Relaxed structures from a DFT study of atomic H adsorbed on AlN(0001), with OH on three in four of the top Al atoms and H2O on the rest

They can include metastable forms and reference structures, such as a clean host or a free molecule. Learned potentials proposed many of the starting structures, and made any amorphous part.

A slab (Al48H25N48O12, net moment 1 μB), relaxed in r2SCAN+rVV10 with the first 57 atoms held:
133
Lattice="10.7517 0 0 -5.3759 9.3113 0 0 0 28" pbc="T T F"
H 1.787 0.009 5.001
H -0.886 1.552 5
H 1.787 3.095 5.001
H 7.163 3.113 5
H 4.49 4.656 5.001
H 1.786 6.216 5.001
H 7.163 6.199 5.001
H -0.886 7.76 5.001
H 1.787 9.302 5.001
N 7.169 0.002 6.023
N 4.48 1.552 6.023
N 9.854 1.552 6.022
N 1.793 3.105 6.023
N 7.169 3.102 6.023
N -0.896 4.656 6.023
N 4.478 4.656 6.023
N -3.583 6.209 6.023
N 1.793 6.206 6.023
N -0.898 7.76 6.023
N 4.48 7.759 6.023
N -3.583 9.31 6.023
Al 3.62 0.064 6.588
Al 0.896 1.552 6.617
Al 6.199 1.552 6.587
Al 3.621 3.04 6.587
Al -1.756 3.167 6.588
Al 0.823 4.655 6.587
Al 6.272 4.655 6.618
Al -1.755 6.144 6.587
Al 3.62 6.271 6.587
Al 0.896 7.76 6.617
Al 6.199 7.759 6.587
Al 3.621 9.248 6.588
N 3.584 0 8.482
N 8.96 0 8.482
N 0.896 1.552 8.482
N 6.272 1.552 8.482
N -1.792 3.104 8.482
N 3.584 3.104 8.482
N 0.896 4.656 8.482
N 6.272 4.656 8.482
N -1.792 6.207 8.482
N 3.584 6.207 8.482
N -4.48 7.759 8.482
N 0.896 7.759 8.482
Al 1.792 0 9.071
Al 7.168 0 9.071
Al -0.896 1.552 9.071
Al 4.48 1.552 9.071
Al 1.792 3.104 9.071
Al 7.168 3.104 9.071
Al -0.896 4.656 9.071
Al 4.48 4.656 9.071
Al -3.584 6.207 9.071
Al 1.792 6.207 9.071
Al -0.896 7.759 9.071
Al 4.48 7.759 9.071
N 4.482 1.55 10.968
N -0.902 1.564 10.959
N 1.804 3.099 10.96
N 7.163 3.112 10.978
N -0.895 4.654 10.97
N 4.491 4.657 10.976
N 1.787 6.211 10.979
N 7.165 6.201 10.979
N -0.891 7.761 10.98
N 4.481 7.757 10.97
N -3.595 9.306 10.967
N 1.79 9.305 10.976
Al 3.574 0.007 11.538
Al 8.97 0.006 11.541
Al 0.888 1.559 11.533
Al 0.898 4.64 11.542
Al 6.273 1.556 11.551
Al 3.597 3.103 11.561
Al 8.954 3.111 11.572
Al 6.274 4.657 11.596
Al -1.793 6.201 11.553
Al 3.588 6.204 11.551
Al 6.267 7.75 11.564
Al 0.897 7.76 11.563
N 3.551 0.002 13.438
N 8.972 0.014 13.427
N 6.277 1.541 13.448
N 0.883 1.559 13.404
N 0.914 4.624 13.437
N 3.575 6.204 13.45
N -1.801 3.127 13.481
N 3.616 3.096 13.463
N 6.276 4.664 13.519
N -1.78 6.21 13.452
N 0.897 7.758 13.511
N 6.259 7.751 13.485
Al 1.756 0.014 13.966
Al 7.195 0.014 13.981
Al 4.489 1.528 14.042
Al -0.895 1.57 14.046
Al 1.815 3.067 14.016
Al -0.871 4.662 14.043
Al 1.794 6.175 13.976
Al -0.919 7.769 13.978
Al 4.453 7.766 14.038
Al 7.161 3.089 14.083
Al 4.474 4.663 14.069
Al -3.561 6.215 14.081
O 7.424 0.074 15.838
O 1.611 0.241 15.826
O 4.514 1.196 15.791
O -0.854 1.484 15.801
O 1.881 2.768 15.778
O 7.004 2.806 15.837
O -0.6 4.818 15.799
O 4.243 4.841 15.837
O 1.724 5.947 15.832
O -3.24 6.33 15.836
O -1.09 7.921 15.827
O 4.242 7.881 15.797
H 1.806 1.259 15.958
H 0.852 5.447 16.039
H 0.657 0.206 16.076
H 7.521 1.025 16.102
H -1.947 7.489 16.099
H -1.064 8.915 16.052
H 2.908 8.903 16.055
H -0.527 2.279 16.238
H 2.694 3.068 16.2
H 2.513 5.449 16.153
H 5.235 1.626 16.27
H -1.32 5.225 16.296
H 4.242 7.031 16.254
H 7.511 3.367 16.432
H 4.819 4.32 16.409
H 6.769 6.463 16.433

A slab (Al48H25N48O12, net moment 1 μB), relaxed in r2SCAN+rVV10 with the first 57 atoms held:
133
Lattice="10.7517 0 0 -5.3759 9.3113 0 0 0 28" pbc="T T F"
H 1.787 0.009 5.001
H -0.886 1.552 5
H 1.787 3.095 5.001
H 7.163 3.113 5
H 4.49 4.656 5.001
H 1.786 6.216 5.001
H 7.163 6.199 5.001
H -0.886 7.76 5.001
H 1.787 9.302 5.001
N 7.169 0.002 6.023
N 4.48 1.552 6.023
N 9.854 1.552 6.022
N 1.793 3.105 6.023
N 7.169 3.102 6.023
N -0.896 4.656 6.023
N 4.478 4.656 6.023
N -3.583 6.209 6.023
N 1.793 6.206 6.023
N -0.898 7.76 6.023
N 4.48 7.759 6.023
N -3.583 9.31 6.023
Al 3.62 0.064 6.588
Al 0.896 1.552 6.617
Al 6.199 1.552 6.587
Al 3.621 3.04 6.587
Al -1.756 3.167 6.588
Al 0.823 4.655 6.587
Al 6.272 4.655 6.618
Al -1.755 6.144 6.587
Al 3.62 6.271 6.587
Al 0.896 7.76 6.617
Al 6.199 7.759 6.587
Al 3.621 9.248 6.588
N 3.584 0 8.482
N 8.96 0 8.482
N 0.896 1.552 8.482
N 6.272 1.552 8.482
N -1.792 3.104 8.482
N 3.584 3.104 8.482
N 0.896 4.656 8.482
N 6.272 4.656 8.482
N -1.792 6.207 8.482
N 3.584 6.207 8.482
N -4.48 7.759 8.482
N 0.896 7.759 8.482
Al 1.792 0 9.071
Al 7.168 0 9.071
Al -0.896 1.552 9.071
Al 4.48 1.552 9.071
Al 1.792 3.104 9.071
Al 7.168 3.104 9.071
Al -0.896 4.656 9.071
Al 4.48 4.656 9.071
Al -3.584 6.207 9.071
Al 1.792 6.207 9.071
Al -0.896 7.759 9.071
Al 4.48 7.759 9.071
N 1.782 0.011 10.963
N 7.163 0.001 10.98
N -0.896 1.555 10.97
N 4.484 1.557 10.981
N 1.801 3.098 10.979
N 7.167 3.106 10.976
N -0.889 4.647 10.973
N 4.48 4.649 10.976
N 1.788 6.219 10.967
N 7.169 6.196 10.962
N -0.9 7.763 10.972
N 4.483 7.755 10.969
Al 3.571 0.013 11.546
Al 8.965 0 11.536
Al 0.909 4.655 11.543
Al -1.791 6.198 11.531
Al 3.583 6.202 11.544
Al -4.468 7.755 11.534
Al 0.888 1.557 11.572
Al 6.271 1.561 11.574
Al 3.59 3.1 11.591
Al 8.956 3.1 11.567
Al 6.269 4.653 11.57
Al 0.888 7.762 11.553
N 3.549 0.006 13.437
N 0.922 4.668 13.436
N -1.775 6.19 13.43
N 3.578 6.211 13.442
N -4.46 7.743 13.422
N 3.589 9.293 13.435
N 0.872 1.564 13.474
N 6.284 1.554 13.492
N -1.789 3.109 13.485
N 3.595 3.095 13.526
N 6.266 4.66 13.462
N 0.865 7.771 13.47
Al 4.504 7.746 13.943
Al 1.759 -0.001 14.041
Al -0.87 4.656 13.964
Al -3.571 6.196 14.032
Al 1.797 6.226 14.031
Al -0.939 7.768 13.954
Al 1.798 9.306 13.976
Al 4.48 1.514 14.092
Al 9.835 1.537 14.072
Al 1.788 3.102 14.052
Al 7.161 3.129 14.092
Al 4.483 4.675 14.068
O 4.427 1.144 15.823
O 9.494 1.389 15.813
O 1.504 3.159 15.826
O 7.049 3.308 15.845
O -0.561 4.671 15.843
O 4.454 4.961 15.833
O -3.345 6.268 15.801
O 1.795 6.473 15.802
O 4.708 7.618 15.805
O -1.226 7.699 15.801
O -3.864 9.139 15.784
O 1.997 9.101 15.824
H 0.274 4.067 15.992
H 4.761 6.642 16.037
H -2.118 7.192 15.987
H 1.995 8.112 16.039
H 8.231 0.228 16.094
H 5.561 8.091 16.054
H -1.255 8.632 16.135
H 7.438 5.381 16.193
H -0.266 5.543 16.166
H 1.774 0.566 16.343
H 7.712 2.812 16.339
H 5.117 4.447 16.315
H 2.465 5.96 16.274
H -0.551 1.548 16.444
H 5.091 1.568 16.377
H 2.256 3.36 16.394

A slab (Al48H25N48O12, net moment 1 μB), relaxed in r2SCAN+rVV10 with the first 57 atoms held:
133
Lattice="10.7517 0 0 -5.3759 9.3113 0 0 0 28" pbc="T T F"
H 1.787 0.009 5.001
H -0.886 1.552 5
H 1.787 3.095 5.001
H 7.163 3.113 5
H 4.49 4.656 5.001
H 1.786 6.216 5.001
H 7.163 6.199 5.001
H -0.886 7.76 5.001
H 1.787 9.302 5.001
N 7.169 0.002 6.023
N 4.48 1.552 6.023
N 9.854 1.552 6.022
N 1.793 3.105 6.023
N 7.169 3.102 6.023
N -0.896 4.656 6.023
N 4.478 4.656 6.023
N -3.583 6.209 6.023
N 1.793 6.206 6.023
N -0.898 7.76 6.023
N 4.48 7.759 6.023
N -3.583 9.31 6.023
Al 3.62 0.064 6.588
Al 0.896 1.552 6.617
Al 6.199 1.552 6.587
Al 3.621 3.04 6.587
Al -1.756 3.167 6.588
Al 0.823 4.655 6.587
Al 6.272 4.655 6.618
Al -1.755 6.144 6.587
Al 3.62 6.271 6.587
Al 0.896 7.76 6.617
Al 6.199 7.759 6.587
Al 3.621 9.248 6.588
N 3.584 0 8.482
N 8.96 0 8.482
N 0.896 1.552 8.482
N 6.272 1.552 8.482
N -1.792 3.104 8.482
N 3.584 3.104 8.482
N 0.896 4.656 8.482
N 6.272 4.656 8.482
N -1.792 6.207 8.482
N 3.584 6.207 8.482
N -4.48 7.759 8.482
N 0.896 7.759 8.482
Al 1.792 0 9.071
Al 7.168 0 9.071
Al -0.896 1.552 9.071
Al 4.48 1.552 9.071
Al 1.792 3.104 9.071
Al 7.168 3.104 9.071
Al -0.896 4.656 9.071
Al 4.48 4.656 9.071
Al -3.584 6.207 9.071
Al 1.792 6.207 9.071
Al -0.896 7.759 9.071
Al 4.48 7.759 9.071
N 1.78 0.003 10.971
N 4.481 1.558 10.978
N 9.848 1.562 10.968
N 1.796 3.1 10.976
N 7.165 3.109 10.972
N -0.887 4.655 10.985
N 4.482 4.657 10.977
N 1.79 6.206 10.977
N 7.169 6.194 10.967
N -0.895 7.769 10.964
N 4.484 7.754 10.969
N 1.796 9.3 10.971
Al 3.574 0.006 11.534
Al 6.282 1.55 11.535
Al -1.789 6.216 11.541
Al 6.275 7.743 11.545
Al 3.597 9.308 11.544
Al 0.882 1.559 11.554
Al 3.586 3.113 11.57
Al 8.951 3.11 11.566
Al 0.909 4.649 11.568
Al 6.268 4.652 11.58
Al 3.585 6.209 11.566
Al 0.89 7.753 11.555
N 3.553 0.02 13.44
N 6.288 1.526 13.434
N 0.861 1.551 13.443
N -1.77 6.23 13.432
N -4.457 7.728 13.444
N 3.603 9.304 13.44
N -1.809 3.132 13.487
N 3.595 3.105 13.492
N 0.919 4.638 13.492
N 6.265 4.647 13.484
N 3.581 6.218 13.467
N 0.88 7.758 13.458
Al -3.618 9.306 13.948
Al 4.49 1.542 13.959
Al -0.881 4.677 13.968
Al -3.552 6.184 14.044
Al -0.91 7.788 14.036
Al 4.504 7.753 14.047
Al 1.817 9.287 13.95
Al 9.826 1.559 14.06
Al 1.793 3.061 14.079
Al 7.144 3.092 14.08
Al 4.474 4.679 14.085
Al 1.796 6.214 14.05
O 1.521 0.005 15.806
O 4.698 1.323 15.804
O 9.569 1.466 15.807
O 1.704 2.701 15.816
O 6.881 2.929 15.839
O -0.891 4.926 15.834
O 4.387 4.85 15.849
O -3.187 6.082 15.798
O 1.713 6.364 15.831
O 4.681 7.852 15.816
O -0.884 8.04 15.803
O 1.975 9.041 15.818
H 4.687 0.319 16.008
H -1.773 5.421 16.024
H 1.875 8.058 16.034
H -4.708 8.815 16.034
H 8.236 0.038 16.126
H 1.48 0.96 16.092
H 5.558 1.756 16.069
H -0.127 5.464 16.141
H 4.686 6.979 16.233
H 7.657 2.585 16.301
H 2.437 5.896 16.273
H -1.701 7.805 16.259
H -0.677 2.069 16.361
H 2.317 3.155 16.403
H 4.922 4.232 16.36
H 6.893 5.683 16.361
